Relaxed structures from a DFT study of randomly placed Ti vacancies in TiAl (P4/mmm); 11.8 per 100 lattice sites, or 24% of the Ti sites

They can include metastable forms, forms that only their symmetry keeps from distorting, and reference structures, such as a clean host or a free molecule. Many lattices were held, and may come from another functional. Learned potentials proposed many of the starting structures, and made any amorphous part.

A periodic cell (102 Al and 78 Ti atoms), relaxed in PBEsol with the lattice free:
180
Lattice="0.0672 12.3555 -6.2321 -15.1355 -3.1962 -3.143 -6.0213 9.3436 9.5" pbc="T T T"
Ti -10.786 10.581 -7.766
Ti -13.391 7.734 -7.693
Ti -13.553 10.51 -7.593
Al -15.543 9.059 -6.611
Al -6.289 11.971 -6.566
Al -15.386 6.31 -6.305
Al -8.916 9.242 -6.333
Al -11.885 6.09 -6.168
Al 0.004 12.358 -6.183
Al -2.722 12.162 -6.063
Al -11.69 8.897 -5.846
Ti -4.72 10.763 -4.943
Ti -7.248 7.641 -4.797
Ti -13.886 7.906 -4.843
Ti -13.532 10.78 -4.774
Ti -13.611 1.436 -4.739
Ti -13.648 4.547 -4.7
Ti -16.586 10.687 -4.719
Ti -10.523 11.039 -4.706
Ti -4.438 7.686 -4.577
Ti -10.635 4.286 -4.485
Ti -16.845 7.852 -4.467
Ti -7.624 10.771 -4.487
Ti -16.329 13.545 -4.497
Ti -13.4 13.799 -4.446
Al -9.318 8.866 -3.6
Al -12.011 6.443 -3.406
Al -2.956 9.565 -3.26
Al -3.11 12.409 -3.329
Al -5.857 3.052 -3.243
Al -9.003 6.151 -3.231
Al -12.003 9.209 -3.174
Al -5.92 12.464 -3.228
Al -15.172 6.246 -3.15
Al -5.953 9.373 -3.108
Al -9.077 12.595 -2.96
Al -12.223 0.011 -2.928
Al -15.129 2.93 -2.854
Al -12.389 2.869 -2.882
Al -8.688 3.465 -2.909
Al -6.045 5.952 -2.886
Al -6.02 15.258 -2.857
Al -3.215 15.464 -2.888
Al -14.95 0.128 -2.836
Al -3.213 5.93 -2.786
Al -15.074 9.299 -2.85
Al -14.834 12.077 -2.824
Al -11.897 12.273 -2.772
Al -8.841 15.271 -2.817
Al -11.625 14.967 -2.694
Ti -7.453 1.468 -1.775
Ti -10.332 1.665 -1.71
Ti -7.585 7.984 -1.682
Ti -16.96 10.986 -1.725
Ti -13.629 4.834 -1.564
Ti -10.825 4.753 -1.596
Ti -10.025 10.496 -1.614
Ti -16.717 13.767 -1.615
Ti -1.263 4.549 -1.521
Ti -1.577 7.752 -1.513
Ti -4.494 7.93 -1.464
Ti -4.59 10.902 -1.482
Ti -4.537 1.33 -1.422
Ti -16.699 4.63 -1.384
Ti -13.443 7.702 -1.366
Ti -10.486 7.717 -1.383
Ti -16.564 16.85 -1.386
Ti -13.476 16.854 -1.42
Ti -13.625 13.905 -1.281
Ti -4.442 13.548 -1.172
Ti -16.34 7.495 -1.127
Ti -13.301 10.56 -1.129
Ti -7.287 13.406 -1.119
Al -6.13 3.345 -0.439
Al -3.31 3.407 -0.379
Al -8.992 -0.208 -0.276
Al -15.041 0.106 -0.176
Al -12.201 0.171 -0.243
Al -12.269 2.909 -0.214
Al -8.918 3.329 -0.214
Al -8.795 6.013 -0.229
Al -6.093 15.647 -0.164
Al -3.328 15.737 -0.245
Al -6.045 6.161 -0.11
Al -5.982 18.315 -0.085
Al -11.585 12.227 0.007
Al -8.944 15.516 -0.007
Al -15.041 2.988 0.07
Al -3.039 6.054 0.076
Al -11.681 15.396 0.132
Al -18.216 9.332 0.162
Al -15.419 9.589 0.16
Al -15.265 12.255 0.162
Al -18.052 15.333 0.228
Al -8.888 18.192 0.236
Al -6.045 9.247 0.284
Al -3.15 9.411 0.347
Al -14.838 5.921 0.439
Al -11.965 6.185 0.36
Al -8.822 9.093 0.418
Al -18.062 12.3 0.394
Al -15.373 15.022 0.373
Al -11.501 9.325 0.498
Al -8.858 11.823 0.514
Al -3.167 12.054 0.626
Al -5.98 11.861 0.73
Ti -10.508 1.638 1.341
Ti -7.554 1.567 1.329
Ti -1.768 1.962 1.391
Ti -16.903 4.642 1.442
Ti -13.74 16.794 1.424
Ti -4.713 4.412 1.541
Ti -13.672 8.042 1.535
Ti -16.533 17.111 1.524
Ti -7.453 4.575 1.621
Ti -4.617 14.139 1.564
Ti -16.652 7.609 1.662
Ti -13.431 10.893 1.723
Ti -13.289 13.736 1.663
Ti -7.488 13.97 1.709
Ti -19.784 14.095 1.737
Ti -10.297 13.707 1.783
Ti -4.467 17.017 1.837
Ti -13.137 4.259 1.892
Ti -4.572 7.494 1.88
Ti -10.015 7.184 2.036
Ti -7.07 16.989 1.979
Al -12.031 18.53 2.827
Al -18.294 9.45 2.864
Al -15.518 9.701 2.86
Al -11.817 15.714 2.869
Al -9.185 15.83 2.866
Al -18.281 2.916 2.976
Al -6.116 9.583 3.022
Al -18.143 12.329 3.037
Al -15.369 12.48 2.963
Al -15.212 3.123 3.101
Al -15.067 6.005 3.141
Al -8.956 9.416 3.127
Al -3.392 9.696 3.113
Al -8.95 18.627 3.149
Al -18.305 6.217 3.228
Al -12.273 6.403 3.213
Al -11.736 9.265 3.211
Al -3.007 5.825 3.266
Al -15.251 15.432 3.279
Al -11.63 11.994 3.369
Al -8.839 12.054 3.391
Al -5.939 12.439 3.397
Al -5.875 5.74 3.512
Al -6.23 18.982 3.52
Al -5.729 15.259 3.597
Al -8.503 5.632 3.744
Ti -13.878 8.138 4.381
Ti -13.386 13.941 4.5
Ti -19.842 4.499 4.64
Ti -10.742 4.777 4.56
Ti -16.736 7.924 4.634
Ti -10.528 14.118 4.587
Ti -7.828 14.148 4.645
Ti -7.37 7.806 4.664
Ti -4.626 7.865 4.692
Ti -13.815 10.959 4.724
Ti -10.25 7.554 4.786
Ti -19.781 7.966 4.772
Ti -16.715 10.869 4.904
Ti -7.617 16.953 4.877
Al -8.98 9.725 5.939
Al -11.964 9.328 6.046
Al -6.037 9.746 6.035
Al -6.056 12.507 6.046
Al -18.283 6.202 6.114
Al -15.016 6.401 6.229
Al -12.221 6.388 6.335
Al -9.123 12.453 6.317
Al -5.969 15.411 6.278
Al -15.086 9.08 6.481
Ti -7.51 7.862 7.568
Ti -10.328 7.951 7.699
Ti -7.568 10.997 8.009

A periodic cell (102 Al and 78 Ti atoms), relaxed in PBEsol with the lattice free:
180
Lattice="11.4682 8.8758 -3.5194 -5.7942 11.8813 6.969 8.5697 -2.9909 10.4022" pbc="T T T"
Ti 9.957 7.13 -1.99
Al 8.495 11.575 -0.4
Al 11.447 8.773 -0.307
Al 8.467 8.795 -0.182
Al 5.674 8.815 -0.12
Al 8.511 5.886 -0.021
Al 5.69 5.907 0.099
Al 5.828 3.149 0.233
Al 2.979 3.12 0.361
Al 0.526 -0.046 0.54
Ti 7.105 13.083 1.445
Ti 9.943 13.059 1.411
Ti 12.869 10.254 1.528
Ti 9.994 10.257 1.577
Ti 10.018 7.501 1.733
Ti 4.282 10.323 1.726
Ti 12.925 7.447 1.819
Ti 7.128 7.512 1.804
Ti 4.299 7.473 1.949
Ti 10.023 4.8 2.011
Ti 1.48 7.48 1.968
Ti 7.117 4.774 2.152
Ti 1.513 4.744 2.305
Al 2.781 2.455 2.928
Al 5.627 2.524 2.853
Al 8.434 2.486 2.891
Al 2.795 -0.248 3.138
Al -0.146 2.677 3.06
Al 2.881 14.755 3.238
Al 5.709 14.777 3.152
Al 11.442 11.84 3.328
Al 8.463 14.51 3.27
Al 5.892 17.64 3.267
Al 8.511 11.788 3.393
Al 2.859 11.917 3.503
Al 5.723 11.857 3.475
Al 14.468 9.066 3.566
Al 14.484 6.027 3.743
Al 5.752 9.035 3.734
Al 8.551 9 3.66
Al 11.464 8.975 3.662
Al 2.918 9.076 3.801
Al 8.536 6.316 3.931
Al 11.392 6.302 3.86
Al 0.045 9.003 3.896
Al 5.702 6.279 3.95
Al 0.073 6.25 4.088
Al 2.895 6.337 4.052
Ti 4.222 4.068 4.701
Ti 12.49 4.086 4.739
Ti 7.021 4.03 4.815
Ti 9.771 4.042 4.795
Ti 4.264 1.303 4.938
Ti 7.127 1.246 4.982
Ti 9.961 16.072 4.989
Ti 7.143 16.141 5.088
Ti 9.991 13.325 5.221
Ti 4.261 13.505 5.241
Ti 4.302 16.203 5.195
Ti 12.864 10.604 5.329
Ti 7.079 13.381 5.297
Ti 1.495 13.563 5.336
Ti 9.953 10.621 5.387
Ti -1.37 13.394 5.4
Ti 13.374 7.692 5.525
Al 16.116 7.65 5.491
Ti 7.167 10.616 5.524
Ti -1.87 7.651 5.571
Ti 1.475 10.733 5.568
Ti 4.382 10.731 5.565
Al -1.326 10.542 5.672
Ti 16.25 4.919 5.774
Al 5.673 8.404 6.406
Al 8.474 8.365 6.351
Al 2.959 8.496 6.432
Al 11.148 8.461 6.429
Al 11.252 5.702 6.535
Al 5.599 5.657 6.613
Al 8.431 5.657 6.591
Al 2.749 5.769 6.637
Al 13.95 5.469 6.674
Al -0.097 5.719 6.701
Ti 0.255 8.442 6.727
Al 8.501 2.742 6.815
Al 11.34 2.71 6.752
Al 5.603 2.779 6.848
Al 2.772 2.956 6.769
Al 8.575 17.769 6.815
Al 8.608 -0.075 6.928
Al 5.777 -0.012 6.937
Al 14.876 9.528 6.875
Al 11.479 14.913 6.94
Al 5.757 17.819 6.882
Al 8.616 14.929 7.056
Al 11.433 12.084 7.187
Al 5.689 14.943 7.23
Al 2.824 15.007 7.235
Al 8.576 12.124 7.274
Al 14.309 12.064 7.266
Al 17.443 9.175 7.398
Al 5.733 12.244 7.426
Al 2.91 12.294 7.419
Al -2.677 12.209 7.494
Al 0.094 12.252 7.451
Al -2.824 9.397 7.637
Ti 18.217 6.754 8.042
Ti 15.501 7.162 8.093
Ti 9.88 9.943 8.202
Ti 1.546 10.041 8.299
Ti 4.309 10.001 8.272
Ti 7.072 9.999 8.323
Ti 12.701 9.989 8.252
Ti 12.724 7.156 8.364
Ti 15.685 4.268 8.464
Ti 7.062 7.145 8.49
Ti 9.857 7.147 8.5
Ti 12.738 4.162 8.584
Ti 4.195 4.322 8.622
Ti 9.922 4.294 8.564
Ti 4.243 7.18 8.556
Ti 12.882 1.404 8.67
Ti 7.062 4.308 8.666
Ti 1.416 4.531 8.708
Ti 10.134 16.497 8.738
Ti 9.996 1.385 8.81
Ti 7.112 1.507 8.784
Ti 7.31 -1.32 8.919
Ti 12.829 13.61 8.932
Ti 7.188 16.516 8.881
Ti 10.123 13.589 9.011
Ti 7.493 13.721 9.118
Al 5.261 14.42 9.928
Al -0.094 11.647 10.024
Al 14.29 8.65 10.06
Al 8.589 11.474 10.088
Al 11.408 11.489 10.116
Al 2.856 11.645 10.068
Al 5.634 11.635 10.077
Al 11.332 8.684 10.236
Al -0.022 8.811 10.156
Al 17.038 11.754 10.169
Al 8.561 8.743 10.297
Al 2.856 8.768 10.305
Al 5.66 8.757 10.321
Al 14.315 11.816 10.257
Al 8.546 5.782 10.431
Al 11.395 5.794 10.365
Al 2.865 5.915 10.53
Al 11.434 2.901 10.602
Al 5.64 5.784 10.554
Al 11.553 17.939 10.572
Al 8.552 2.885 10.683
Al 5.667 2.977 10.766
Al 14.416 14.767 10.762
Al 8.936 15.215 10.834
Al 8.725 0.026 10.868
Al 11.617 15.047 10.889
Ti 9.953 12.987 11.802
Ti 12.884 10.11 11.92
Ti 7.075 13.121 11.89
Ti 1.352 10.314 12.011
Ti 7.116 10.28 12.044
Ti 4.152 13.066 11.959
Ti 7.152 7.404 12.147
Ti -1.484 10.42 12.118
Ti 9.976 7.308 12.236
Ti 4.247 7.451 12.261
Ti 1.472 7.469 12.355
Ti 7.283 4.53 12.468
Ti 13.132 16.684 12.558
Al 11.481 14.478 13.581
Al 8.54 14.664 13.594
Al 5.656 11.754 13.846
Al 8.583 11.815 13.818
Al 5.769 8.973 13.946
Al 8.613 8.968 13.928
Al 5.677 6.015 13.968
Al 2.942 9.067 13.998
Ti 4.516 7.592 15.831
Ti 4.328 10.431 15.902
